Relaxed surfaces of InGaBi2 (I-42d)

Miller indices refer to the conventional cell with roughly a = 6.7 Å, c = 13.2 Å. A slab's termination, or an adsorbate's site, needn't be the most stable one. Unless it was free, the lattice is the bulk crystal's, which may come from another functional.

A (102) slab with C added as an adsorbate (16 Bi, 1 C, 8 Ga and 8 In atoms), relaxed in RPBE with the first 16 atoms held:
33
Lattice="6.7488 0 0 0 19.0308 0 0 0 21.7955" pbc="T T F"
Bi 5.09 2.533 5.696
Bi 5.213 7.135 5.745
Bi 5.005 11.725 5.837
Bi 4.879 16.637 5.793
In 6.403 0.025 6.665
Ga 6.419 4.787 6.704
Ga 6.44 9.474 6.723
In 6.422 14.228 6.683
In 3.52 7.137 8.225
Ga 3.539 11.874 8.24
In 3.555 2.379 8.273
Ga 3.578 16.626 8.291
Bi 1.821 9.606 8.527
Bi 1.706 4.752 8.621
Bi 1.986 14.254 8.562
Bi 1.872 18.915 8.652
Bi 5.343 16.738 10.553
Bi 5.349 2.32 10.717
Bi 5.167 12.167 10.676
Bi 5.15 6.992 10.776
Ga 0.123 4.705 11.031
Ga 0.217 19.021 10.977
In 0.023 9.553 11.054
In 0.469 14.415 11.174
C 3.731 12.354 12.402
Ga 3.003 6.756 12.526
In 3.184 16.645 12.537
In 3.04 2.184 12.575
Ga 2.888 10.767 12.927
Bi 2.457 13.882 13.448
Bi 1.563 4.604 13.467
Bi 1.484 18.861 13.503
Bi 1.384 8.739 13.684

A (102) slab (16 Bi, 8 Ga and 8 In atoms), relaxed in RPBE with the first 16 atoms held:
32
Lattice="6.7488 0 0 0 19.0308 0 0 0 21.7955" pbc="T T F"
Bi 5.09 2.533 5.696
Bi 5.213 7.135 5.745
Bi 5.005 11.725 5.837
Bi 4.879 16.637 5.793
In 6.403 0.025 6.665
Ga 6.419 4.787 6.704
Ga 6.44 9.474 6.723
In 6.422 14.228 6.683
In 3.52 7.137 8.225
Ga 3.539 11.874 8.24
In 3.555 2.379 8.273
Ga 3.578 16.626 8.291
Bi 1.821 9.606 8.527
Bi 1.706 4.752 8.621
Bi 1.986 14.254 8.562
Bi 1.872 18.915 8.652
Bi 5.242 16.709 10.648
Bi 5.347 2.332 10.74
Bi 5.082 11.843 10.676
Bi 5.206 6.996 10.76
Ga 0.144 4.709 11.03
In 0.182 14.217 11.024
Ga 0.205 18.993 11.009
In 0.158 9.466 11.079
In 3.033 2.375 12.617
Ga 3.078 7.101 12.567
Ga 3.051 11.797 12.598
In 3.023 16.565 12.636
Bi 1.608 4.876 13.438
Bi 1.504 18.987 13.507
Bi 1.858 9.443 13.554
Bi 1.714 14.053 13.602

A (102) slab (16 Bi, 8 Ga and 8 In atoms), relaxed in RPBE with the first 16 atoms held:
32
Lattice="6.7488 0 0 0 19.0308 0 0 0 21.7955" pbc="T T F"
Bi 5.09 2.533 5.696
Bi 5.213 7.135 5.745
Bi 5.005 11.725 5.837
Bi 4.879 16.637 5.793
In 6.403 0.025 6.665
Ga 6.419 4.787 6.704
Ga 6.44 9.474 6.723
In 6.422 14.228 6.683
In 3.52 7.137 8.225
Ga 3.539 11.874 8.24
In 3.555 2.379 8.273
Ga 3.578 16.626 8.291
Bi 1.821 9.606 8.527
Bi 1.706 4.752 8.621
Bi 1.986 14.254 8.562
Bi 1.872 18.915 8.652
Bi 5.27 16.721 10.633
Bi 5.38 2.35 10.722
Bi 5.072 11.956 10.707
Bi 5.191 6.897 10.8
In 0.253 14.259 11.043
Ga 0.202 19.01 11.002
Ga 0.227 4.703 11.06
In 6.748 9.467 11.075
Bi 2.684 9.488 12.333
In 3.092 2.308 12.614
In 3.077 16.67 12.632
Ga 3.187 6.768 12.763
Ga 3.184 12.208 12.783
Bi 1.484 19.007 13.513
Bi 1.557 4.68 13.569
Bi 1.654 14.297 13.733

A (110) slab with Bi6In2 beyond the crystal's formula (14 Bi, 4 Ga and 6 In atoms), relaxed in r2SCAN+rVV10:
24
Lattice="7.9575 0 0 -2.604 7.5194 0 0 0 26.2001" pbc="T T F"
Bi 2.637 6.773 6.901
Bi -0.229 2.876 7.058
Bi -2.366 7.394 7.117
In 2.337 4.041 7.81
Ga -1.208 3.7 9.476
In 1.48 7.428 9.49
Bi -1.265 6.448 9.743
Bi 4.129 2.829 9.753
Bi 0.104 2.892 11.758
Ga 2.732 3.686 11.974
Bi 2.642 6.438 11.989
In 7.928 0.013 12.086
In 6.626 3.773 14.115
Bi 3.944 2.678 14.211
Ga 1.43 7.446 14.227
Bi -1.198 6.651 14.442
Bi 2.827 6.589 16.448
Bi 0.037 2.688 16.457
In 2.782 3.668 16.71
Ga -2.51 7.459 16.724
In 3.639 0.281 18.39
Bi -1.064 3.634 19.083
Bi -1.531 6.636 19.142
Bi 3.939 3.014 19.3

A (110) slab (12 Bi, 6 Ga and 6 In atoms), relaxed in r2SCAN+rVV10:
24
Lattice="7.9575 0 0 -2.604 7.5194 0 0 0 26.2001" pbc="T T F"
Bi 2.715 6.7 6.9
Bi -0.159 2.792 7.11
Ga 7.637 0.179 7.911
In 2.386 3.992 7.903
Ga -1.18 3.681 9.496
In 1.5 7.441 9.45
Bi -1.238 6.436 9.62
Bi 4.179 2.814 9.844
Bi 0.151 2.865 11.778
Bi 2.704 6.441 11.937
Ga 2.761 3.692 12.047
In -2.536 7.485 12.026
In -1.234 3.726 14.174
Ga 1.459 7.452 14.153
Bi 4.006 2.681 14.263
Bi -1.151 6.625 14.422
Bi 2.877 6.574 16.356
Bi 0.064 2.676 16.58
Ga -2.482 7.44 16.704
In 2.802 3.681 16.75
In 3.688 0.232 18.297
Ga 6.335 3.939 18.289
Bi -1.461 6.552 19.09
Bi 4.017 2.94 19.3

A (110) slab with Bi6Ga2 beyond the crystal's formula (22 Bi, 10 Ga and 8 In atoms), relaxed in r2SCAN+rVV10:
40
Lattice="9.2304 0 0 0 12.9648 0 0 0 23.8925" pbc="T T F"
Bi 6.889 1.583 6.992
Bi 2.441 8.286 6.956
Bi 2.257 1.662 7.185
Bi 6.768 8.329 7.154
Bi 4.553 12.576 7.202
Ga 9.161 0.358 7.877
Ga 4.568 6.889 7.898
In 0.02 6.972 7.88
Ga 2.307 3.091 9.524
In 6.916 3.065 9.501
Bi 4.52 4.734 9.545
In 2.354 9.586 9.577
Ga 6.89 9.591 9.587
Bi 9.138 11.195 9.555
Bi 0.089 4.727 9.702
Bi 4.716 11.281 9.894
Ga 4.615 0.132 11.946
Bi 2.34 1.623 11.853
Ga 0 6.329 11.946
In 4.615 6.386 11.946
Bi 7.034 8.015 11.853
In 0 12.846 11.946
Bi 6.89 1.623 12.04
Bi 2.196 8.015 12.04
Bi 4.515 11.281 13.998
Bi 9.142 4.727 14.19
Bi 4.71 4.734 14.348
Ga 2.34 9.591 14.306
In 6.876 9.586 14.315
Bi 0.093 11.195 14.338
In 2.315 3.065 14.391
Ga 6.924 3.091 14.369
Ga 0.069 0.358 16.015
Ga 4.662 6.889 15.994
In 9.21 6.972 16.012
Bi 6.973 1.662 16.707
Bi 2.463 8.329 16.739
Bi 4.677 12.576 16.691
Bi 2.341 1.583 16.901
Bi 6.789 8.286 16.936

A (110) slab with Bi4In4 beyond the crystal's formula (12 Bi, 4 Ga and 8 In atoms), relaxed in r2SCAN+rVV10:
24
Lattice="7.9575 0 0 -2.604 7.5194 0 0 0 26.2001" pbc="T T F"
Bi 2.567 6.661 6.827
Bi -0.161 2.956 6.991
In 7.643 0.199 7.847
In 2.393 3.988 7.891
Ga -1.154 3.669 9.434
In 1.502 7.426 9.435
Bi -1.205 6.398 9.742
Bi 4.196 2.81 9.826
Bi 0.176 2.828 11.712
Bi 2.716 6.433 11.935
Ga 2.774 3.68 12.042
In -2.527 7.468 12.119
In -1.225 3.708 14.081
Ga 1.472 7.44 14.158
Bi 4.018 2.674 14.265
Bi -1.126 6.588 14.488
Bi 2.894 6.57 16.374
Bi 0.097 2.639 16.458
In 2.804 3.667 16.765
Ga -2.456 7.428 16.766
In 3.695 0.228 18.309
In 6.341 3.959 18.353
Bi -1.463 6.716 19.209
Bi 3.869 2.901 19.374

A (110) slab with Bi4In4 beyond the crystal's formula (20 Bi, 8 Ga and 12 In atoms), relaxed in r2SCAN+rVV10:
40
Lattice="9.2304 0 0 0 12.9648 0 0 0 23.8925" pbc="T T F"
Bi 6.908 1.837 6.851
Bi 2.423 8.148 6.921
Bi 2.318 1.891 7.086
Bi 6.783 8.213 7.142
In 4.649 0.365 7.847
In 9.196 0.384 7.78
In 0.016 6.826 7.852
Ga 4.567 6.795 7.89
In 6.919 3.041 9.519
In 2.328 9.506 9.509
Ga 2.325 3.048 9.568
Bi 4.523 4.705 9.6
Ga 6.915 9.505 9.557
Bi 9.135 11.123 9.582
Bi 0.102 4.672 9.765
Bi 4.72 11.171 9.754
Bi 2.406 1.505 11.869
Ga 0 6.336 11.946
In 4.615 6.402 11.946
Bi 7.033 8.006 11.872
In 0 12.812 11.946
Ga 4.615 12.823 11.946
Bi 6.824 1.505 12.024
Bi 2.197 8.006 12.021
Bi 9.129 4.672 14.128
Bi 4.511 11.171 14.139
Ga 6.905 3.048 14.325
Bi 4.707 4.705 14.292
Ga 2.316 9.505 14.335
Bi 0.095 11.123 14.31
In 2.312 3.041 14.374
In 6.903 9.506 14.384
In 4.581 0.365 16.045
Ga 4.663 6.795 16.003
In 9.214 6.826 16.041
In 0.035 0.384 16.113
Bi 6.913 1.891 16.807
Bi 2.447 8.213 16.75
Bi 2.323 1.837 17.042
Bi 6.808 8.148 16.972

A (110) slab with Bi4Ga4 beyond the crystal's formula (20 Bi, 12 Ga and 8 In atoms), relaxed in r2SCAN+rVV10:
40
Lattice="9.2304 0 0 0 12.9648 0 0 0 23.8925" pbc="T T F"
Bi 2.424 8.21 6.941
Bi 6.916 1.577 7.011
Bi 2.312 1.629 7.206
Bi 6.786 8.263 7.155
Ga 9.197 0.337 7.913
Ga 4.568 6.85 7.897
In 0.021 6.883 7.866
Ga 4.649 0.33 7.959
In 6.917 3.06 9.529
In 2.333 9.551 9.54
Ga 2.323 3.056 9.555
Bi 4.519 4.718 9.562
Ga 6.911 9.562 9.57
Bi 9.141 11.175 9.582
Bi 0.104 4.69 9.735
Bi 4.716 11.236 9.741
Bi 2.408 1.551 11.864
Ga 0 6.34 11.946
In 4.615 6.383 11.946
Bi 7.025 8.014 11.86
In 0 12.871 11.946
Ga 4.615 12.877 11.946
Bi 6.823 1.551 12.029
Bi 2.205 8.014 12.032
Bi 9.127 4.69 14.157
Bi 4.514 11.236 14.151
Ga 6.907 3.056 14.337
Bi 4.712 4.718 14.331
Ga 2.319 9.562 14.323
Bi 0.09 11.175 14.31
In 2.313 3.06 14.363
In 6.898 9.551 14.352
Ga 4.581 0.33 15.934
Ga 0.033 0.337 15.979
Ga 4.662 6.85 15.996
In 9.21 6.883 16.027
Bi 6.919 1.629 16.687
Bi 2.444 8.263 16.738
Bi 2.314 1.577 16.882
Bi 6.806 8.21 16.952

A (110) slab with In2 beyond the crystal's formula (20 Bi, 10 Ga and 12 In atoms), relaxed in r2SCAN+rVV10:
42
Lattice="9.2304 0 0 0 12.9648 0 0 0 28.3056" pbc="T T F"
In 2.376 11.316 8.925
Bi 7.036 8.102 9.114
Bi 6.78 1.668 9.244
Bi 2.433 1.85 9.213
Bi 2.188 8.02 9.367
In 0.034 0.243 9.817
Ga 4.545 0.221 9.883
In 4.695 6.707 10.088
Ga 9.13 6.717 10.132
Ga 6.914 2.926 11.691
In 6.947 9.527 11.673
Bi 4.498 11.144 11.731
Bi 9.106 4.606 11.81
Ga 2.314 9.414 11.774
In 2.3 2.981 11.863
Bi 0.146 11.144 11.91
Bi 4.728 4.588 12.023
Bi 7.036 1.414 13.988
Bi 2.413 7.978 14.113
In 0 6.337 14.153
Ga 4.615 6.321 14.153
Bi 6.818 7.978 14.193
Ga 0 12.735 14.153
In 4.615 12.784 14.153
Bi 2.194 1.414 14.318
Bi 4.503 4.588 16.283
In 6.931 2.981 16.443
Bi 9.084 11.144 16.396
Bi 0.124 4.606 16.496
Ga 6.917 9.414 16.531
Ga 2.317 2.926 16.614
In 2.283 9.527 16.633
Bi 4.733 11.144 16.574
Ga 0.101 6.717 18.174
In 4.535 6.707 18.218
Ga 4.686 0.221 18.423
In 9.196 0.243 18.488
Bi 7.043 8.02 18.938
Bi 2.45 1.668 19.062
Bi 6.798 1.85 19.092
Bi 2.195 8.102 19.192
In 6.855 11.316 19.381

A (110) slab with Bi4Ga4 beyond the crystal's formula (12 Bi, 8 Ga and 4 In atoms), relaxed in r2SCAN+rVV10:
24
Lattice="7.9575 0 0 -2.604 7.5194 0 0 0 26.2001" pbc="T T F"
Bi 2.709 6.56 7.016
Bi -0.011 2.842 7.179
Ga 7.637 0.193 7.932
Ga 2.396 3.991 7.968
Ga -1.193 3.69 9.511
In 1.485 7.442 9.52
Bi -1.242 6.436 9.629
Bi 4.134 2.843 9.736
Bi 0.126 2.866 11.785
Ga 2.74 3.707 11.972
Bi 2.687 6.461 12.003
In -2.547 7.488 12.017
Bi 3.989 2.701 14.197
In -1.245 3.728 14.183
Ga 1.438 7.467 14.228
Bi -1.176 6.625 14.415
Bi 2.832 6.603 16.464
Bi 0.06 2.676 16.572
In 2.787 3.682 16.68
Ga -2.495 7.45 16.69
Ga 3.698 0.232 18.232
Ga 6.335 3.953 18.268
Bi -1.313 6.601 19.021
Bi 4.011 2.801 19.184

A (110) slab with In2 beyond the crystal's formula (12 Bi, 6 Ga and 8 In atoms), relaxed in r2SCAN+rVV10:
26
Lattice="7.9575 0 0 -2.604 7.5194 0 0 0 30.4112" pbc="T T F"
In -0.604 6.148 8.638
Bi 2.58 6.683 8.976
Bi -0.16 2.963 9.107
Ga 7.774 0.15 9.59
In 2.39 4.001 10.01
Ga -1.217 3.819 11.52
In 1.361 7.401 11.57
Bi -1.445 6.557 11.848
Bi 4.183 2.796 11.928
Bi 0.116 2.921 13.776
Ga 2.734 3.702 14.121
Bi 2.644 6.453 14.05
In 7.909 0.075 14.313
In 6.607 3.835 16.098
Ga 1.432 7.461 16.29
Bi 3.946 2.693 16.361
Bi -1.186 6.681 16.635
Bi 2.881 6.556 18.484
Bi -0.143 2.798 18.563
In 2.663 3.641 18.841
Ga 0.085 0.059 18.892
In 3.692 0.241 20.401
Ga 6.472 3.91 20.821
Bi -1.462 6.722 21.304
Bi 3.882 2.923 21.436
In 0.698 2.388 21.773

A (110) slab with GaIn5 beyond the crystal's formula (18 Bi, 10 Ga and 14 In atoms), relaxed in r2SCAN+rVV10:
42
Lattice="9.2304 0 0 0 12.9648 0 0 0 30.6132" pbc="T T F"
In 0.047 1.255 9.054
Bi 0.121 11.229 9.528
In 6.603 10.805 10.624
In 9.166 3.656 10.743
Ga 2.288 10.889 11.336
Bi 2.539 7.889 11.403
Bi 6.997 7.879 11.536
Bi 7.061 1.466 11.645
Bi 2.245 1.661 11.64
In 4.51 12.57 11.764
Ga 0.098 12.853 11.966
In 0.195 6.259 12.086
Ga 4.724 6.642 12.421
Ga 7.163 9.46 13.821
Bi 0.228 10.999 14.033
Ga 2.405 2.881 14.088
In 7.196 2.948 14.142
Bi 4.675 4.486 14.091
In 2.63 9.25 14.08
Bi 4.959 11.069 14.283
Bi 0.313 4.625 14.514
Bi 7.156 7.917 16.107
Bi 2.735 1.294 16.314
Bi 7.159 1.251 16.539
In 4.845 6.167 16.487
Bi 2.356 7.745 16.595
In 0.366 12.526 16.558
Ga 4.928 12.57 16.606
Ga 0.019 6.258 16.699
Ga 2.38 9.943 18.193
In 7.093 9.505 18.555
Ga 7.048 3.056 18.663
In 2.291 2.79 18.848
Bi 4.804 4.671 18.979
Bi 9.192 4.827 19.033
Bi 4.682 11.165 18.989
Bi 0.198 11.148 19.242
Ga 0.014 1.191 19.28
In 6.909 6.871 19.848
In 4.381 1.075 20.025
Bi 7.109 1.503 21.139
In 6.979 4.51 21.611

A (110) slab with GaIn3 beyond the crystal's formula (10 Bi, 6 Ga and 8 In atoms), relaxed in r2SCAN+rVV10:
24
Lattice="7.9575 0 0 -2.604 7.5194 0 0 0 30.6132" pbc="T T F"
Bi 2.508 6.509 9.378
In 2.528 0.979 9.599
In 7.422 0.379 10.57
Ga 2.14 4.078 10.662
In -0.375 3.195 11.344
Bi 4.382 2.75 11.72
Ga 1.517 7.433 11.907
Bi -1.043 6.246 11.964
In 2.889 3.581 14.144
Bi 2.991 6.513 14.055
Bi 0.156 2.578 14.182
Ga -2.334 7.358 14.166
Ga -1.032 3.598 16.448
Bi -1.146 6.337 16.432
In 1.587 7.341 16.469
Bi 4.293 2.753 16.558
Bi 0.259 2.486 18.649
Ga 2.819 3.673 18.706
Bi 3.08 6.509 18.893
In -1.677 6.955 19.269
Ga 3.442 0.318 19.951
In 6.12 4.139 20.043
In 1.226 4.738 21.014
Bi 3.81 2.749 21.235

A (001) slab (8 Bi, 4 Ga and 4 In atoms), relaxed in r2SCAN+rVV10 with the first 6 atoms held:
16
Lattice="6.5269 0 0 0 6.5269 0 0 0 27.4248" pbc="T T F"
Bi 4.895 1.489 12.092
Bi 1.632 5.038 12.092
Ga 0 0 13.712
In 3.263 3.263 13.712
Bi 1.489 1.632 15.333
Bi 5.038 4.895 15.333
In 0 0 8.619
Bi 2.066 1.881 8.728
Bi 4.461 4.646 8.728
Ga 3.263 0 10.441
In 0 3.263 10.422
In 3.263 0 16.991
Ga 0 3.263 16.97
Bi 5.191 1.518 18.719
Bi 1.336 5.009 18.719
Ga 3.263 3.263 18.762

A (102) slab (20 Bi, 10 Ga and 10 In atoms), relaxed in r2SCAN+rVV10:
40
Lattice="6.5269 0 0 0 18.398 0 0 0 23.8602" pbc="T T F"
Bi 4.835 2.454 6.931
Bi 4.943 6.894 7.031
Bi 4.635 16.082 7.05
Bi 4.744 11.325 7.157
In 6.148 0.03 7.83
Ga 6.164 4.622 7.888
Ga 6.18 9.144 7.941
In 6.166 13.756 7.878
In 3.471 2.294 9.517
In 3.437 6.879 9.538
Ga 3.472 16.083 9.533
Bi 1.78 9.278 9.601
Ga 3.432 11.482 9.56
Bi 1.933 13.791 9.621
Bi 1.656 4.578 9.693
Bi 1.817 18.286 9.7
Bi 4.989 16.194 11.84
Bi 5.134 2.268 11.93
Bi 4.846 11.467 11.93
In 0.099 13.784 11.888
Ga 0.141 18.383 11.877
Ga 0.141 4.551 11.984
Bi 4.989 6.741 12.02
In 0.099 9.151 11.973
Bi 1.817 4.648 14.16
Bi 1.933 9.144 14.24
Bi 1.656 18.357 14.167
In 3.471 2.243 14.344
Ga 3.472 6.851 14.327
Ga 3.432 11.453 14.3
Bi 1.78 13.657 14.259
In 3.437 16.055 14.322
Ga 6.18 13.79 15.919
In 6.148 4.506 16.03
In 6.166 9.179 15.983
Ga 6.164 18.312 15.972
Bi 4.744 11.609 16.704
Bi 4.635 6.852 16.81
Bi 4.943 16.041 16.83
Bi 4.835 2.082 16.93

A (211) slab (16 Bi, 8 Ga and 8 In atoms), relaxed in r2SCAN+rVV10 with the first 12 atoms held:
32
Lattice="7.9575 0 0 -0.0727 12.1868 0 0 0 25.5569" pbc="T T F"
In 2.604 6.959 10.79
Bi 7.844 7.944 11.083
Ga 1.302 2.606 11.501
Bi 6.66 3.438 11.733
Ga 7.885 10.439 12.213
Bi 5.285 11.194 12.632
In 6.583 6.085 12.925
Bi 3.866 6.993 13.406
In 5.281 1.732 13.637
Bi 2.564 2.716 13.931
Ga 3.906 9.565 14.349
Bi 1.306 10.397 14.58
Bi 6.179 5.289 7.426
Bi 4.864 0.968 7.94
In 0.528 3.719 8.106
In 7.653 1.015 8.518
Bi 3.703 8.639 8.664
Ga 6.036 7.396 9.11
Ga 5.311 3.373 9.263
Bi 2.757 4.24 9.856
In 4.095 11.202 9.972
Bi 1.318 12.154 10.608
Ga 2.753 5.137 15.165
Bi 0.02 6 15.538
In 1.672 0.823 15.871
In 7.288 8.819 16.037
Bi 6.84 1.682 16.126
Ga 6.157 4.246 16.604
Bi 4.693 9.619 17.033
Ga 4.901 0.168 17.197
Bi 3.723 4.608 17.71
Bi 2.964 1.685 18.335

A (101) slab (24 Bi, 12 Ga and 12 In atoms), relaxed in r2SCAN+rVV10:
48
Lattice="6.5269 0 0 0 14.5151 0 0 0 31.9494" pbc="T T F"
Bi 5.478 13.034 7.506
Bi 1.285 0.327 8.51
Bi 4.799 7.916 8.51
In 6.227 10.472 8.66
In 1.765 3.481 9.061
Ga 3.418 13.238 9.387
Bi 4.97 3.494 9.865
Ga 6.187 5.993 9.882
Bi 2.09 10.921 10.203
Ga 0.072 1.365 10.823
Ga 3.438 8.608 10.804
Bi 1.805 6.49 11.491
Bi 4.847 13.935 11.624
In 0.099 11.696 12.239
In 3.485 4.203 12.306
Bi 1.558 2.129 13.034
Bi 4.905 9.427 12.986
In 0.134 7.247 13.759
In 3.267 14.481 13.97
Bi 4.993 5.025 14.65
Bi 1.64 12.194 14.666
Ga 0.073 2.894 15.215
Ga 3.368 10.12 15.158
Bi 1.917 7.918 15.932
Bi 5.18 0.688 16.017
Ga 3.337 5.711 16.735
Ga 0.104 13.001 16.792
Bi 1.73 3.58 17.299
Bi 4.904 10.926 17.283
In 0.003 8.639 17.98
In 3.397 1.359 18.19
Bi 4.822 6.476 18.915
Bi 1.641 13.694 18.964
In 0.221 4.403 19.643
In 3.363 11.424 19.71
Bi 1.584 9.186 20.325
Bi 5.068 2.115 20.459
Ga 3.335 7.241 21.127
Ga 0.175 14.512 21.145
Bi 5.354 12.2 21.746
Ga 2.924 2.613 22.068
Bi 1.707 5.111 22.084
Ga 0.155 9.882 22.562
In 5.029 5.125 22.888
In 2.963 12.649 23.289
Bi 1.535 0.689 23.44
Bi 4.549 8.278 23.44
Bi 2.214 10.086 24.444

A (100) slab (16 Bi, 8 Ga and 8 In atoms), relaxed in r2SCAN+rVV10:
32
Lattice="6.5269 0 0 0 12.9648 0 0 0 27.5138" pbc="T T F"
In 3.321 3.182 8.643
Bi 1.411 7.859 8.565
Bi 5.343 5.098 8.747
Ga 3.202 9.754 8.656
Bi 5.002 11.659 8.728
Bi 1.29 1.282 8.919
In 3.286 6.474 10.448
In 0.024 9.743 10.436
Ga 3.252 0.009 10.49
Ga 6.514 3.225 10.485
Bi 4.846 1.655 12.016
Bi 1.513 4.842 12.119
Bi 1.809 11.313 12.138
Bi 4.896 8.134 12.241
Ga 0.014 6.502 13.702
In 6.512 12.941 13.688
In 3.249 3.265 13.826
Ga 3.277 9.704 13.812
Bi 1.633 8.072 15.272
Bi 5.072 4.893 15.376
Bi 4.776 11.364 15.395
Bi 1.583 1.586 15.498
Ga 3.251 0.017 17.029
Ga 6.515 3.232 17.024
In 3.287 6.463 17.078
In 0.022 9.732 17.066
Bi 4.553 1.959 18.595
Bi 1.739 4.547 18.786
Bi 2.08 11.108 18.767
In 0.058 0.059 18.871
Ga 6.465 6.452 18.858
Bi 4.675 8.347 18.949

A (116) slab (48 Bi, 24 Ga and 24 In atoms), relaxed in r2SCAN+rVV10 with the first 32 atoms held:
96
Lattice="9.2304 0 0 0 30.576 0 0 0 24.7768" pbc="T T F"
Ga 2.308 2.033 11.144
In 6.923 2.033 11.144
Ga 0 9.677 11.144
In 4.615 9.677 11.144
Ga 2.308 17.321 11.144
In 6.923 17.321 11.144
Ga 0 24.965 11.144
In 4.615 24.965 11.144
Bi 6.822 4.902 11.59
Bi 4.716 12.546 11.59
Bi 6.822 20.19 11.59
Bi 4.716 27.834 11.59
Bi 2.409 4.719 11.676
Bi 9.129 12.363 11.676
Bi 2.409 20.007 11.676
Bi 9.129 27.651 11.676
In 0 5.497 13.101
Ga 4.615 5.497 13.101
In 2.308 13.141 13.101
Ga 6.923 13.141 13.101
In 0 20.785 13.101
Ga 4.615 20.785 13.101
In 2.308 28.429 13.101
Ga 6.923 28.429 13.101
Bi 2.207 0.722 13.547
Bi 0.101 8.366 13.547
Bi 2.207 16.01 13.547
Bi 0.101 23.654 13.547
Bi 7.024 0.539 13.633
Bi 4.514 8.183 13.633
Bi 7.024 15.827 13.633
Bi 4.514 23.471 13.633
Bi 9.12 5.774 7.443
Bi 4.71 5.922 7.41
Bi 6.8 13.548 7.383
Bi 9.12 21.062 7.443
Bi 4.71 21.21 7.41
Bi 6.8 28.836 7.383
Bi 2.4 13.371 7.506
Bi 2.4 28.659 7.506
In 7.913 10.966 7.951
In 7.913 26.254 7.951
In 5.473 3.245 8.091
Ga 8.178 3.352 8.057
Ga 1.394 10.97 8.093
In 5.473 18.533 8.091
Ga 8.178 18.64 8.057
Ga 1.394 26.258 8.093
In 2.308 5.988 9.046
In 2.308 21.276 9.046
Ga 6.912 6.175 9.083
Ga 4.644 13.621 9.058
In 9.181 13.865 9.104
Ga 6.912 21.463 9.083
Ga 4.644 28.909 9.058
In 9.181 29.153 9.104
Bi 0.118 1.448 9.641
Bi 0.118 16.736 9.641
Bi 2.221 8.933 9.693
Bi 2.221 24.221 9.693
Bi 4.498 1.09 9.778
Bi 7.002 8.857 9.759
Bi 4.498 16.378 9.778
Bi 7.002 24.145 9.759
Ga 0.052 0.991 15.16
In 4.586 1.153 15.166
Ga 2.251 8.626 15.161
In 6.956 8.79 15.168
Ga 0.052 16.279 15.16
In 4.586 16.441 15.166
Ga 2.251 23.914 15.161
In 6.956 24.078 15.168
Bi 9.199 3.778 15.509
Bi 4.802 4.163 15.546
Bi 2.328 11.416 15.506
Bi 6.727 11.806 15.544
Bi 9.199 19.066 15.509
Bi 4.802 19.451 15.546
Bi 2.328 26.704 15.506
Bi 6.727 27.094 15.544
In 2.258 5.24 16.499
Ga 7.166 5.276 16.462
In 0.04 12.885 16.496
Ga 4.362 12.913 16.457
In 2.258 20.528 16.499
Ga 7.166 20.564 16.462
In 0.04 28.173 16.496
Ga 4.362 28.201 16.457
Bi 0.75 0.111 17.686
Bi 7.727 7.586 17.739
Bi 1.556 7.752 17.694
Bi 3.809 15.228 17.728
Bi 0.75 15.399 17.686
Bi 7.727 22.874 17.739
Bi 1.556 23.04 17.694
Bi 3.809 30.516 17.728

A (312) slab (24 Bi, 12 Ga and 12 In atoms), relaxed in r2SCAN+rVV10 with the first 16 atoms held:
48
Lattice="7.9575 0 0 -2.7495 17.6455 0 0 0 24.9144" pbc="T T F"
In 5.281 0.79 11.163
In 6.583 5.201 11.163
Ga -0.073 9.613 11.163
Ga 1.229 14.024 11.163
Bi -1.371 14.808 11.526
Bi 2.564 1.714 11.612
Bi 5.285 10.291 11.698
Bi 3.866 6.02 11.784
Ga 2.604 3.994 13.13
Ga 3.906 8.406 13.13
In 5.208 12.817 13.13
In -1.447 17.228 13.13
Bi 1.306 9.189 13.493
Bi 2.491 13.741 13.579
Bi 0.004 4.672 13.665
Bi 6.542 0.401 13.751
Bi 3.741 8.505 7.229
Bi 2.485 3.873 7.35
Bi 4.848 13.018 7.34
Bi -1.738 17.311 7.442
In -0.32 12.946 7.897
In 0.568 15.666 7.888
Ga 4.91 3.354 8.16
Ga 6.108 8.05 8.175
Ga 1.681 1.777 9.022
In 2.948 6.296 9.032
In 4.086 10.845 9.101
Ga 5.329 15.184 9.055
Bi 6.968 2.7 9.671
Bi 0.156 7.267 9.74
Bi 1.304 11.559 9.847
Bi 2.736 15.902 9.783
Ga 6.829 2.737 15.207
In -0.031 7.147 15.216
In 1.591 11.549 15.184
Ga 2.65 15.933 15.206
Bi 4.144 3.551 15.384
Bi 5.091 8.17 15.633
Bi -1.221 12.358 15.595
Bi -0.087 16.693 15.703
Ga -1.954 14.811 16.448
In 2.101 1.81 16.483
In 3.222 6.072 16.494
Ga 4.724 10.79 16.472
Bi 3.596 14.986 17.649
Bi -0.138 3.115 17.76
Bi 2.762 12.044 17.824
Bi 0.703 6.04 17.874
